Relaxed structures: Pmmn TaNi3(001) on P63/mmc BN(0001)

1 cell of TaNi3(001) on 4 of BN(0001), with [100] along [1-100]; the film is strained by +3.2% and −0.8% in the plane and −0.7% along its normal. The learned potential PET-MAD placed the film on the substrate, for up to three pairs of terminations. DFT then relaxed up to 6 Å on each side of the interface, with the rest of the substrate held and the rest of the film rigid, and the same atoms of each slab alone.

The strained slab of Pmmn TaNi3(001) alone (18 Ni and 6 Ta atoms), relaxed in r2SCAN+rVV10:
24
Lattice="0 4.3341 0 -5.0046 0 0 0 0 25.6" pbc="T T F"
Ni -3.78 3.579 6.908
Ni -1.257 3.578 6.907
Ni -0.016 1.412 7.507
Ta -2.518 1.411 7.722
Ta -0.017 3.58 9.013
Ni -2.519 3.579 9.165
Ni -3.774 1.413 9.86
Ni -1.263 1.413 9.86
Ni -3.764 3.58 11.282
Ni -1.274 3.58 11.282
Ni -0.017 1.412 12.006
Ta -2.519 1.413 12.126
Ta -0.017 3.579 13.474
Ni -2.52 3.581 13.593
Ni -3.776 1.414 14.308
Ni -1.264 1.412 14.308
Ni -3.772 3.58 15.74
Ni -1.264 3.58 15.739
Ni -0.017 1.411 16.425
Ta -2.519 1.414 16.579
Ta -0.015 3.576 17.907
Ni -2.517 3.579 18.049
Ni -3.754 1.409 18.685
Ni -1.282 1.41 18.685
